Relaxed structures: Pbam Ca2SnO4(010) on Imma Zn2SnO4(001) [spinel (100)]

2 cells of Ca2SnO4(010) on 1 of Zn2SnO4(001), with [100] along [100]; the film is strained by +4.1% and −4.6% in the plane and +0.4% along its normal. The learned potential PET-MAD placed the film on the substrate, for up to three pairs of terminations. DFT then relaxed up to 6 Å on each side of the interface, with the rest of the substrate held and the rest of the film rigid, and the same atoms of each slab alone.

The strained slab of Pbam Ca2SnO4(010) alone (16 Ca, 32 O and 8 Sn atoms), relaxed in r2SCAN+rVV10:
56
Lattice="5.9844 0 0 0 6.236 0 0 0 32" pbc="T T F"
O 5.258 0.003 7.033
O 5.258 3.121 7.033
Ca 3.73 1.562 7.07
Ca 3.729 4.68 7.069
O 2.244 0.003 7.975
O 2.244 3.121 7.975
Ca 0.468 1.562 8.129
Ca 0.468 4.68 8.13
O 4.292 1.562 9.473
O 4.292 4.68 9.473
Sn 2.936 0.003 9.918
Sn 2.936 3.121 9.918
O 1.583 1.562 10.37
O 1.583 4.68 10.37
Ca 5.469 1.561 11.675
Ca 5.469 4.679 11.675
O 3.705 0.003 11.805
O 3.705 3.121 11.805
O 0.717 0.004 12.87
O 0.717 3.122 12.87
Ca 2.476 1.565 12.989
Ca 2.476 4.683 12.989
O 4.562 1.55 14.278
O 4.562 4.668 14.278
Sn 5.915 3.111 14.756
Sn 5.915 6.229 14.756
O 1.283 1.554 15.234
O 1.283 4.672 15.234
Ca 3.368 1.536 16.522
Ca 3.368 4.654 16.522
O 5.13 3.099 16.642
O 5.13 6.217 16.642
O 2.138 3.099 17.728
O 2.138 6.217 17.728
Ca 0.375 1.538 17.847
Ca 0.375 4.656 17.847
O 4.276 1.552 19.134
O 4.276 4.67 19.134
Sn 2.924 3.11 19.614
Sn 2.924 6.228 19.614
O 1.564 1.548 20.05
O 1.564 4.666 20.05
Ca 5.481 1.549 21.29
Ca 5.481 4.667 21.29
O 3.707 3.109 21.502
O 3.707 6.227 21.502
O 0.733 3.108 22.492
O 0.733 6.226 22.492
Ca 2.494 1.549 22.784
Ca 2.494 4.667 22.784
O 4.525 1.55 23.971
O 4.525 4.668 23.971
Sn 5.86 3.109 24.314
Sn 5.86 6.227 24.314
O 1.019 1.55 24.954
O 1.019 4.668 24.954

The interface (16 Ca, 80 O, 20 Sn and 24 Zn atoms), relaxed in r2SCAN+rVV10:
140
Lattice="5.9844 0 0 0 6.236 0 0 0 57.6" pbc="T T F"
O 1.316 1.557 7.118
O 4.663 1.557 7.117
O 1.336 4.676 7.055
O 4.644 4.676 7.052
Sn 5.982 3.121 7.264
Sn 5.983 6.23 7.264
Zn 2.992 4.674 8.232
O 5.979 0.104 9.271
Zn 1.52 1.557 9.264
Zn 4.455 1.558 9.259
O 5.981 3.012 9.271
O 2.989 0.082 9.385
O 2.988 3.032 9.386
Zn -0.001 4.676 10.297
O 1.601 1.558 11.431
O 4.383 1.558 11.432
Sn 2.993 3.117 11.436
Sn 2.992 6.235 11.436
O 1.602 4.675 11.477
O 4.38 4.677 11.476
Zn 0 1.559 12.66
O 2.992 3.224 13.476
O 2.992 6.13 13.476
Zn 1.496 4.677 13.603
Zn 4.488 4.677 13.603
O 0 3.224 13.73
O 0 6.13 13.73
Zn 2.992 1.559 14.546
Sn 0 0 15.768
O 1.399 1.559 15.774
O 4.585 1.559 15.774
Sn 0 3.118 15.768
O 1.399 4.677 15.762
O 4.585 4.677 15.762
Zn 2.992 4.677 16.99
O 0 0.106 17.806
O 0 3.013 17.806
Zn 1.496 1.559 17.933
Zn 4.488 1.559 17.933
O 2.992 0.106 18.06
O 2.992 3.013 18.06
Zn 0 4.677 18.876
Sn 2.992 0 20.098
O 1.593 1.559 20.092
O 4.391 1.559 20.092
Sn 2.992 3.118 20.098
O 1.593 4.677 20.104
O 4.391 4.677 20.104
Zn 0 1.559 21.32
O 2.992 3.224 22.136
O 2.992 6.13 22.136
Zn 1.496 4.677 22.263
Zn 4.488 4.677 22.263
O 0 3.224 22.39
O 0 6.13 22.39
Zn 2.992 1.559 23.206
Sn 0 0 24.428
O 1.399 1.559 24.433
O 4.585 1.559 24.433
Sn 0 3.118 24.428
O 1.399 4.677 24.422
O 4.585 4.677 24.422
Zn 2.992 4.677 25.65
O 0.003 0.107 26.459
O 0.003 3.012 26.459
Zn 1.502 1.559 26.581
Zn 4.498 1.559 26.596
O 3.002 0.107 26.708
O 3.002 3.011 26.708
Zn 0.003 4.678 27.526
O 1.592 1.56 28.724
Sn 2.982 3.121 28.739
O 1.594 4.678 28.735
Sn 2.982 6.234 28.739
O 4.387 1.56 28.755
O 4.396 4.678 28.763
Zn 0.007 1.56 29.982
O 2.976 3.237 30.764
O 2.976 6.119 30.764
Zn 4.542 4.678 30.868
Zn 1.516 4.678 30.952
O 0.093 3.208 31.066
O 0.094 6.149 31.066
Zn 2.871 1.56 31.755
O 4.506 1.561 32.881
O 4.56 4.679 32.868
Sn 5.915 0.012 33.109
Sn 5.915 3.11 33.109
O 1.37 1.561 33.291
O 1.288 4.679 33.391
Ca 3.344 4.679 34.784
Ca 3.474 1.561 34.973
O 5.248 0.019 35.051
O 5.248 3.102 35.051
O 2.175 3.123 36.075
O 2.175 6.235 36.075
Ca 0.379 4.679 36.244
Ca 0.419 1.561 36.279
O 4.3 1.563 37.499
O 4.307 4.681 37.526
Sn 2.948 0.002 37.971
Sn 2.948 3.119 37.971
O 1.595 1.559 38.45
O 1.595 4.676 38.45
Ca 5.494 1.575 39.738
Ca 5.494 4.693 39.738
O 3.734 0.013 39.857
O 3.734 3.131 39.857
O 0.742 0.014 40.943
O 0.742 3.132 40.943
Ca 2.501 1.575 41.062
Ca 2.501 4.693 41.062
O 4.587 1.56 42.351
O 4.587 4.678 42.351
Sn 5.94 0.003 42.829
Sn 5.94 3.121 42.829
O 1.308 1.564 43.307
O 1.308 4.682 43.307
Ca 3.392 1.546 44.595
Ca 3.392 4.664 44.595
O 5.154 3.109 44.715
O 5.154 6.227 44.715
O 2.162 3.109 45.801
O 2.162 6.227 45.801
Ca 0.4 1.548 45.92
Ca 0.4 4.666 45.92
O 4.289 1.548 47.211
O 4.289 4.666 47.211
Sn 2.937 3.108 47.681
Sn 2.937 6.226 47.681
O 1.58 1.549 48.115
O 1.58 4.667 48.115
Ca 5.416 1.548 49.462
Ca 5.416 4.666 49.462
O 3.638 3.107 49.613
O 3.638 6.225 49.613
Ca 2.151 1.548 50.545
Ca 2.151 4.666 50.545
O 0.624 3.108 50.558
O 0.624 6.226 50.558

The strained slab of Pbam Ca2SnO4(010) alone (16 Ca, 32 O and 8 Sn atoms), relaxed in r2SCAN+rVV10:
56
Lattice="5.9844 0 0 0 6.236 0 0 0 32" pbc="T T F"
O 4.85 1.563 7.04
O 4.85 4.681 7.041
Sn 0.012 0.004 7.663
Sn 0.012 3.122 7.663
O 1.338 1.563 8.027
O 1.338 4.681 8.026
Ca 3.377 1.563 9.215
Ca 3.377 4.681 9.215
O 5.141 0.004 9.488
O 5.141 3.122 9.488
O 2.166 0.004 10.484
O 2.166 3.122 10.484
Ca 0.39 1.563 10.685
Ca 0.39 4.681 10.686
O 4.307 1.565 11.933
O 4.307 4.683 11.934
Sn 2.949 0.003 12.375
Sn 2.949 3.121 12.375
O 1.596 1.56 12.855
O 1.596 4.678 12.855
Ca 5.494 1.577 14.142
Ca 5.494 4.695 14.142
O 3.735 0.015 14.261
O 3.735 3.133 14.261
O 0.742 0.016 15.348
O 0.742 3.134 15.348
Ca 2.501 1.577 15.467
Ca 2.501 4.695 15.467
O 4.588 1.562 16.755
O 4.588 4.679 16.755
Sn 5.94 0.005 17.233
Sn 5.94 3.123 17.233
O 1.308 1.566 17.712
O 1.308 4.684 17.712
Ca 3.393 1.548 19
Ca 3.393 4.666 19
O 5.155 3.111 19.119
O 5.155 6.229 19.119
O 2.163 3.111 20.206
O 2.163 6.229 20.206
Ca 0.4 1.55 20.325
Ca 0.4 4.668 20.325
O 4.289 1.55 21.616
O 4.289 4.668 21.616
Sn 2.938 3.11 22.086
Sn 2.938 6.228 22.086
O 1.581 1.551 22.52
O 1.581 4.669 22.52
Ca 5.416 1.55 23.866
Ca 5.416 4.668 23.866
O 3.639 3.109 24.018
O 3.639 6.227 24.018
Ca 2.152 1.55 24.95
Ca 2.152 4.668 24.95
O 0.624 3.11 24.963
O 0.624 6.228 24.963

The interface (16 Ca, 80 O, 20 Sn and 24 Zn atoms), relaxed in r2SCAN+rVV10:
140
Lattice="5.9844 0 0 0 6.236 0 0 0 57.6" pbc="T T F"
O 1.336 4.676 6.704
O 4.644 4.676 6.701
O 1.316 1.557 6.766
O 4.663 1.557 6.765
Sn 5.982 3.121 6.913
Sn 5.983 6.23 6.912
Zn 2.992 4.674 7.881
O 5.979 0.104 8.919
Zn 1.52 1.557 8.912
Zn 4.455 1.558 8.908
O 5.981 3.012 8.92
O 2.989 0.082 9.034
O 2.988 3.032 9.035
Zn -0.001 4.676 9.946
O 1.601 1.558 11.08
O 4.383 1.558 11.081
Sn 2.993 3.117 11.085
O 1.602 4.675 11.126
O 4.38 4.677 11.125
Sn 2.992 6.235 11.085
Zn 0 1.559 12.309
O 2.992 3.224 13.125
O 2.992 6.13 13.125
Zn 1.496 4.677 13.252
Zn 4.488 4.677 13.252
O 0 3.224 13.379
O 0 6.13 13.379
Zn 2.992 1.559 14.195
Sn 0 0 15.417
O 1.399 1.559 15.423
O 4.585 1.559 15.423
Sn 0 3.118 15.417
O 1.399 4.677 15.411
O 4.585 4.677 15.411
Zn 2.992 4.677 16.639
O 0 0.106 17.455
O 0 3.013 17.455
Zn 1.496 1.559 17.582
Zn 4.488 1.559 17.582
O 2.992 0.106 17.709
O 2.992 3.013 17.709
Zn 0 4.677 18.525
Sn 2.992 0 19.747
O 1.593 1.559 19.741
O 4.391 1.559 19.741
Sn 2.992 3.118 19.747
O 1.593 4.677 19.752
O 4.391 4.677 19.752
Zn 0 1.559 20.968
O 2.992 3.224 21.785
O 2.992 6.13 21.785
Zn 1.496 4.677 21.912
Zn 4.488 4.677 21.912
O 0 3.224 22.038
O 0 6.13 22.038
Zn 2.992 1.559 22.855
Sn 0 0 24.076
O 1.399 1.559 24.082
O 4.585 1.559 24.082
Sn 0 3.118 24.076
O 1.399 4.677 24.071
O 4.585 4.677 24.071
Zn 2.992 4.677 25.298
O 0.006 0.113 26.108
O 0.006 3.005 26.108
Zn 1.503 1.559 26.229
Zn 4.49 1.559 26.247
O 2.987 0.111 26.355
O 2.987 3.008 26.355
Zn 0.041 4.677 27.155
O 4.399 4.678 28.34
O 1.603 1.56 28.44
O 4.367 1.56 28.385
Sn 2.972 3.132 28.39
O 1.606 4.678 28.386
Sn 2.973 6.223 28.39
Zn 5.928 1.56 29.654
Zn 4.8 4.678 30.32
O 3.093 3.258 30.433
O 3.093 6.099 30.433
O 0.077 3.214 30.711
O 0.077 6.141 30.71
Zn 1.629 4.678 30.864
Zn 2.59 1.56 31.186
Ca 0.089 0.021 32.919
O 1.824 1.561 32.92
Ca 0.089 3.101 32.92
O 1.726 4.679 32.922
O 4.655 1.561 33.962
O 4.67 4.679 33.955
Ca 2.9 3.146 34.13
Ca 2.9 6.212 34.13
O 0.792 0.011 35.42
O 0.792 3.111 35.42
Sn 5.404 1.561 35.876
Sn 5.421 4.679 35.865
O 4.061 3.126 36.34
O 4.061 6.233 36.34
Ca 1.962 0.003 37.64
Ca 1.962 3.119 37.64
O 0.196 1.562 37.761
O 0.203 4.679 37.754
O 3.196 1.562 38.829
O 3.196 4.68 38.829
Ca 4.955 0.005 38.948
Ca 4.955 3.123 38.948
O 1.057 3.108 40.236
O 1.057 6.226 40.236
Sn 2.409 1.551 40.714
Sn 2.409 4.669 40.714
O 3.762 3.112 41.193
O 3.762 6.23 41.193
Ca 5.846 3.094 42.481
Ca 5.846 6.212 42.481
O 1.624 1.539 42.6
O 1.624 4.657 42.6
O 4.617 1.54 43.687
O 4.617 4.657 43.687
Ca 2.854 3.096 43.806
Ca 2.854 6.214 43.806
O 0.771 3.111 45.093
O 0.771 6.229 45.093
Sn 5.403 1.55 45.572
Sn 5.403 4.668 45.572
O 4.043 3.106 46.009
O 4.043 6.224 46.009
Ca 1.975 3.107 47.248
Ca 1.975 6.225 47.248
O 0.202 1.549 47.461
O 0.202 4.667 47.461
O 3.212 1.548 48.45
O 3.212 4.666 48.45
Ca 4.973 3.107 48.743
Ca 4.973 6.225 48.743
O 1.02 3.108 49.93
O 1.02 6.226 49.93
Sn 2.354 1.549 50.273
Sn 2.354 4.667 50.273
O 3.498 3.108 50.913
O 3.498 6.226 50.913
